Relaxed crystal structures

La5Sb4Te3 (I4/mmm), relaxed in r2SCAN+rVV10:
{"group": "I4/mmm", "cell": {"a": 4.52, "c": 38.96}, "sites": [["La", "2a", 0, 0, 0], ["La", "4e", 0, 0, 0.4127], ["La", "4e", 0, 0, 0.1826], ["Sb", "4d", 0, 0.5, 0.25], ["Sb", "4e", 0, 0, 0.3351], ["Te", "2b", 0, 0, 0.5], ["Te", "4e", 0, 0, 0.0847]]}

Ba5Sb4Te3 (P-3m1), relaxed in r2SCAN+rVV10:
{"group": "P-3m1", "cell": {"a": 5.042, "c": 21.691}, "sites": [["Te", "1a", 0, 0, 0], ["Ba", "2d", "1/3", "2/3", 0.0918], ["Sb", "2c", 0, 0, 0.2149], ["Sb", "2d", "2/3", "1/3", 0.1934], ["Ba", "2d", "1/3", "2/3", 0.3165], ["Te", "2d", "2/3", "1/3", 0.4085], ["Ba", "1b", 0, 0, 0.5]]}

Ra5Sb4Te3 (P-3m1), relaxed in r2SCAN+rVV10:
{"group": "P-3m1", "cell": {"a": 5.122, "c": 22.494}, "sites": [["Te", "1a", 0, 0, 0], ["Ra", "2d", "1/3", "2/3", 0.0921], ["Sb", "2c", 0, 0, 0.2137], ["Sb", "2d", "2/3", "1/3", 0.1941], ["Ra", "2d", "1/3", "2/3", 0.3158], ["Te", "2d", "2/3", "1/3", 0.408], ["Ra", "1b", 0, 0, 0.5]]}

Ra5Sb4Te3 (R-3m), relaxed in r2SCAN+rVV10:
{"group": "R-3m", "cell": {"a": 5.111, "c": 67.855}, "sites": [["Te", "3a", 0, 0, 0], ["Ra", "6c", 0, 0, 0.3022], ["Sb", "6c", 0, 0, 0.0658], ["Sb", "6c", 0, 0, 0.4044], ["Ra", "6c", 0, 0, 0.2279], ["Te", "6c", 0, 0, 0.1361], ["Ra", "3b", 0, 0, 0.5]]}

Ba5Sb4Te3 (I4/mmm), relaxed in r2SCAN+rVV10:
{"group": "I4/mmm", "cell": {"a": 4.861, "c": 39.525}, "sites": [["Ba", "2a", 0, 0, 0], ["Ba", "4e", 0, 0, 0.4106], ["Ba", "4e", 0, 0, 0.1762], ["Sb", "4d", 0, 0.5, 0.25], ["Sb", "4e", 0, 0, 0.3174], ["Te", "2b", 0, 0, 0.5], ["Te", "4e", 0, 0, 0.0885]]}

Ba5Sb4Te3 (C2/m), relaxed in r2SCAN+rVV10:
{"group": "C2/m", "cell": {"a": 40.168, "b": 4.9, "c": 5.013, "beta": 93.37}, "sites": [["Ba", "2a", 0, 0, 0], ["Te", "2d", 0, 0.5, 0.5], ["Te", "4i", 0.0875, 0, 0.0406], ["Ba", "4i", 0.5867, 0, 0.5403], ["Ba", "4i", 0.176, 0, 0.0828], ["Sb", "4i", 0.6715, 0, 0.5754], ["Sb", "4i", 0.2603, 0, 0.3422]]}

Ra5Sb4Te3 (C2/m), relaxed in r2SCAN+rVV10:
{"group": "C2/m", "cell": {"a": 40.8, "b": 5.042, "c": 5.153, "beta": 92.12}, "sites": [["Ra", "2a", 0, 0, 0], ["Te", "2d", 0, 0.5, 0.5], ["Te", "4i", 0.0887, 0, 0.025], ["Ra", "4i", 0.5874, 0, 0.5248], ["Ra", "4i", 0.1787, 0, 0.0407], ["Sb", "4i", 0.6728, 0, 0.5339], ["Sb", "4i", 0.2607, 0, 0.3605]]}

Ba5Sb4Te3 (P-3m1), relaxed in PBEsol:
{"group": "P-3m1", "cell": {"a": 5.006, "c": 21.335}, "sites": [["Te", "1a", 0, 0, 0], ["Ba", "2d", "1/3", "2/3", 0.0917], ["Sb", "2c", 0, 0, 0.2148], ["Sb", "2d", "2/3", "1/3", 0.1933], ["Ba", "2d", "1/3", "2/3", 0.3165], ["Te", "2d", "2/3", "1/3", 0.4084], ["Ba", "1b", 0, 0, 0.5]]}
